Relaxed structures from a DFT study of the MnP-type NiSi(010) / 7 atomic planes of Ti-terminated rock-salt TiN(111) / MnP-type NiSi(010) junction

They can include metastable forms and reference structures, such as a clean host or a free molecule. Learned potentials proposed many of the starting structures, and made any amorphous part.

One of the parted halves (45 N, 58 Ni, 58 Si and 60 Ti atoms, net moment 8.9 μB), relaxed in r2SCAN with the first 48 atoms held:
221
Lattice="10.4115 0 0 -0.1383 11.0209 0 0 0 46" pbc="T T F"
Si 0.952 1.26 6.5
Si 6.158 1.26 6.5
Ni 2.649 2.749 6.5
Ni 7.854 2.749 6.5
Ni 0.032 3.438 6.5
Ni 5.238 3.438 6.5
Si 3.514 4.929 6.5
Si 8.72 4.929 6.5
Si 0.883 6.771 6.5
Si 6.088 6.771 6.5
Ni 2.58 8.26 6.5
Ni 7.785 8.26 6.5
Ni -0.037 8.949 6.5
Ni 5.169 8.949 6.5
Si 3.445 10.439 6.5
Si 8.651 10.439 6.5
Ni 2.594 0.679 8.161
Ni 7.8 0.679 8.161
Si 4.291 2.168 8.161
Si 9.497 2.168 8.161
Si 1.659 4.01 8.161
Si 6.865 4.01 8.161
Ni -0.065 5.501 8.161
Ni 5.141 5.501 8.161
Ni 2.525 6.19 8.161
Ni 7.731 6.19 8.161
Si 4.222 7.679 8.161
Si 9.427 7.679 8.161
Si 1.59 9.521 8.161
Si 6.796 9.521 8.161
Ni -0.134 11.011 8.161
Ni 5.072 11.011 8.161
Si 0.952 1.26 9.822
Si 6.158 1.26 9.822
Ni 2.649 2.749 9.822
Ni 7.854 2.749 9.822
Ni 0.032 3.438 9.822
Ni 5.238 3.438 9.822
Si 3.514 4.929 9.822
Si 8.72 4.929 9.822
Si 0.883 6.771 9.822
Si 6.088 6.771 9.822
Ni 2.58 8.26 9.822
Ni 7.785 8.26 9.822
Ni -0.037 8.949 9.822
Ni 5.169 8.949 9.822
Si 3.445 10.439 9.822
Si 8.651 10.439 9.822
Ni 10.396 0.007 11.492
Ni 2.58 0.679 11.478
Ni 7.796 0.681 11.487
Si 4.309 2.145 11.468
Si 9.478 2.173 11.479
Si 1.65 4.021 11.462
Si 6.891 4.025 11.481
Ni 5.147 5.503 11.5
Ni 10.331 5.503 11.484
Ni 2.508 6.174 11.488
Ni 7.729 6.194 11.489
Si 4.22 7.648 11.455
Si 9.444 7.659 11.458
Si 1.579 9.544 11.453
Si 6.809 9.531 11.473
Ni 5.068 11.008 11.467
Ni 2.656 2.737 13.075
Ni 5.267 3.426 13.103
Ni 0.016 3.462 13.114
Ni 7.842 8.248 13.108
Ni 2.564 8.251 13.069
Ni -0.042 8.969 13.102
Ni 5.136 8.953 13.077
Si 0.94 1.245 13.189
Si 6.21 1.226 13.16
Ni 7.843 2.776 13.182
Si 3.526 4.922 13.163
Si 8.733 4.977 13.215
Si 0.86 6.743 13.189
Si 6.116 6.789 13.191
Si 3.438 10.443 13.152
Si 8.646 10.485 13.208
Si 6.741 9.452 14.61
Si 4.329 2.139 14.71
Si 9.467 2.217 14.728
Si 1.666 3.991 14.697
Ni 5.09 5.51 14.741
Si 1.552 9.507 14.679
Ni 2.588 0.689 14.784
Si 6.808 3.996 14.844
Ni 2.495 6.227 14.768
Ni 7.745 6.244 14.826
Si 4.159 7.741 14.762
Si 9.478 7.724 14.773
Ni 5.063 11.02 14.782
Ni 10.365 0.02 14.924
Ni 7.792 0.573 15.04
Ni -0.014 5.504 14.969
Ni 7.787 2.677 16.544
Ni 0.305 3.292 16.481
Ni 2.499 8.561 16.487
Ni 0.086 9.034 16.486
Si 5.936 1.302 16.599
Si 2.678 2.45 16.563
Ni 4.839 3.361 16.559
Si 1.568 0.02 16.713
Si 1.12 6.784 16.724
Si 6.935 7.401 16.74
Ni 6.373 9.864 16.735
Si 8.575 10.085 16.733
Si 9.009 4.669 16.788
Ni 2.293 4.765 16.774
Ni 6.71 5.068 16.834
Si 4.009 10.329 16.755
Si 9.642 1.326 16.89
Si 4.356 5.714 16.876
Ni 9.218 6.923 16.874
Ni 4.769 7.984 16.922
Ti 7.238 0.587 18.78
Ti 4.359 1.304 18.787
Ti 1.516 1.993 18.792
Ti 6.414 3.507 18.827
Ti 0.754 5.014 18.802
Ti 2.91 7.09 18.811
Ti 9.201 2.845 18.897
Ti 3.616 4.187 18.879
Ti 0.131 7.924 18.877
Ti 7.763 8.702 18.87
Ti 2.227 10.075 18.872
Ti 9.87 10.835 18.864
Ti 8.377 5.784 18.966
Ti 5.677 6.453 18.963
Ti 4.971 9.387 18.979
N 1.175 0.32 20.042
N 8.796 1.074 20.021
N 5.985 1.783 19.971
N 3.169 2.514 19.995
N 0.403 3.284 20.003
N 8.004 4.018 20.036
N 5.23 4.713 20.027
N 2.433 5.439 20.001
N 10.067 6.227 20.04
N 1.749 8.38 20.005
N 9.371 9.143 20.043
N 6.589 9.906 20.039
N 7.282 6.993 20.098
N 4.499 7.678 20.064
N 3.804 10.621 20.063
Ti 5.566 0.123 21.212
Ti 2.773 0.842 21.199
Ti 10.386 1.567 21.228
Ti 7.591 2.309 21.211
Ti 4.805 3.029 21.215
Ti 2.006 3.765 21.2
Ti 9.64 4.511 21.248
Ti 4.069 5.973 21.239
Ti 1.297 6.708 21.225
Ti 0.575 9.65 21.235
Ti 8.202 10.405 21.22
Ti 6.847 5.237 21.261
Ti 8.913 7.453 21.259
Ti 6.136 8.179 21.281
Ti 3.344 8.89 21.261
N 7.163 0.597 22.484
N 4.375 1.326 22.479
N 1.588 2.06 22.478
N 9.21 2.792 22.482
N 6.419 3.52 22.484
N 3.633 4.249 22.481
N 0.853 4.996 22.483
N 8.475 5.737 22.507
N 5.681 6.466 22.51
N 2.902 7.197 22.498
N 0.13 7.937 22.495
N 7.753 8.688 22.505
N 4.961 9.415 22.507
N 2.18 10.141 22.493
N 9.813 10.881 22.488
Ti 1.15 0.347 23.748
Ti 8.774 1.083 23.746
Ti 5.985 1.817 23.748
Ti 3.197 2.55 23.743
Ti 0.414 3.286 23.748
Ti 2.466 5.486 23.744
Ti 8.039 4.017 23.757
Ti 5.249 4.749 23.759
Ti 10.095 6.223 23.762
Ti 7.306 6.957 23.77
Ti 4.517 7.69 23.768
Ti 1.737 8.424 23.763
Ti 9.366 9.167 23.757
Ti 6.577 9.9 23.761
Ti 3.793 10.632 23.752
N 5.549 0.118 24.968
N 2.764 0.852 24.966
N 10.39 1.585 24.963
N 7.604 2.317 24.965
N 4.816 3.051 24.964
N 2.032 3.787 24.962
N 9.658 4.523 24.967
N 6.87 5.255 24.973
N 4.083 5.988 24.973
N 1.302 6.724 24.971
N 8.929 7.464 24.973
N 6.14 8.199 24.978
N 3.355 8.934 24.975
N 0.572 9.669 24.97
N 8.198 10.405 24.968
Ti 7.169 0.62 26.092
Ti 4.382 1.352 26.088
Ti 1.593 2.086 26.089
Ti 9.222 2.822 26.093
Ti 6.435 3.55 26.096
Ti 3.647 4.285 26.091
Ti 0.863 5.019 26.093
Ti 8.489 5.756 26.099
Ti 5.703 6.49 26.101
Ti 2.915 7.225 26.101
Ti 0.133 7.965 26.1
Ti 7.763 8.7 26.101
Ti 4.974 9.434 26.099
Ti 2.187 10.169 26.095
Ti 9.815 10.905 26.096

One of the parted halves (56 Ni and 56 Si atoms), relaxed in r2SCAN with the first 48 atoms held:
112
Lattice="10.4115 0 0 -0.1383 11.0209 0 0 0 46" pbc="T T F"
Si 2.431 1.412 35.143
Si 7.637 1.412 35.143
Si 5.005 3.254 35.143
Si 10.211 3.254 35.143
Ni 3.281 4.744 35.143
Ni 8.487 4.744 35.143
Ni 0.665 5.433 35.143
Ni 5.871 5.433 35.143
Si 2.362 6.922 35.143
Si 7.568 6.922 35.143
Si 4.936 8.764 35.143
Si 10.142 8.764 35.143
Ni 3.212 10.255 35.143
Ni 8.418 10.255 35.143
Ni 0.596 10.944 35.143
Ni 5.802 10.944 35.143
Si 4.298 0.504 36.804
Si 9.503 0.504 36.804
Ni 0.789 1.993 36.804
Ni 5.995 1.993 36.804
Ni 3.378 2.682 36.804
Ni 8.584 2.682 36.804
Si 1.655 4.172 36.804
Si 6.86 4.172 36.804
Si 4.229 6.014 36.804
Si 9.434 6.014 36.804
Ni 0.72 7.503 36.804
Ni 5.925 7.503 36.804
Ni 3.309 8.192 36.804
Ni 8.515 8.192 36.804
Si 1.585 9.683 36.804
Si 6.791 9.683 36.804
Si 2.431 1.412 38.465
Si 7.637 1.412 38.465
Si 5.005 3.254 38.465
Si 10.211 3.254 38.465
Ni 3.281 4.744 38.465
Ni 8.487 4.744 38.465
Ni 0.665 5.433 38.465
Ni 5.871 5.433 38.465
Si 2.362 6.922 38.465
Si 7.568 6.922 38.465
Si 4.936 8.764 38.465
Si 10.142 8.764 38.465
Ni 3.212 10.255 38.465
Ni 8.418 10.255 38.465
Ni 0.596 10.944 38.465
Ni 5.802 10.944 38.465
Si 2.458 1.329 28.588
Si 7.66 1.33 28.591
Si 5.014 3.338 28.595
Si 10.218 3.342 28.602
Si 2.39 6.846 28.591
Si 7.593 6.846 28.588
Si 4.944 8.843 28.597
Si 10.149 8.846 28.601
Ni 3.255 4.747 28.653
Ni 8.458 4.748 28.654
Ni 0.643 5.439 28.667
Ni 5.848 5.438 28.663
Ni 3.185 10.252 28.653
Ni 8.389 10.253 28.655
Ni 0.574 10.943 28.666
Ni 5.777 10.944 28.665
Si 4.314 0.505 30.171
Si 9.52 0.507 30.169
Ni 0.789 2.007 30.18
Ni 5.992 2.008 30.182
Ni 3.376 2.67 30.189
Ni 8.579 2.672 30.19
Si 1.675 4.171 30.171
Si 6.876 4.172 30.172
Si 4.246 6.017 30.172
Si 9.45 6.019 30.171
Ni 0.719 7.517 30.185
Ni 5.924 7.517 30.185
Ni 3.307 8.181 30.195
Ni 8.51 8.182 30.194
Si 1.604 9.681 30.174
Si 6.807 9.681 30.174
Si 2.434 1.403 31.828
Si 7.639 1.403 31.828
Si 5.009 3.262 31.826
Si 10.215 3.261 31.824
Si 2.364 6.912 31.83
Si 7.569 6.912 31.83
Si 4.941 8.773 31.827
Si 10.146 8.774 31.826
Ni 3.282 4.744 31.858
Ni 8.488 4.744 31.857
Ni 0.665 5.432 31.856
Ni 5.87 5.433 31.858
Ni 3.213 10.256 31.859
Ni 8.418 10.256 31.857
Ni 0.596 10.945 31.856
Ni 5.801 10.945 31.857
Si 4.299 0.515 33.497
Si 9.505 0.514 33.496
Ni 0.798 1.995 33.487
Ni 6.004 1.995 33.487
Ni 3.387 2.68 33.486
Ni 8.594 2.68 33.486
Si 1.654 4.163 33.496
Si 6.861 4.162 33.496
Si 4.23 6.024 33.497
Si 9.436 6.024 33.496
Ni 0.729 7.505 33.487
Ni 5.935 7.505 33.488
Ni 3.318 8.191 33.487
Ni 8.524 8.191 33.486
Si 1.585 9.674 33.496
Si 6.791 9.673 33.496
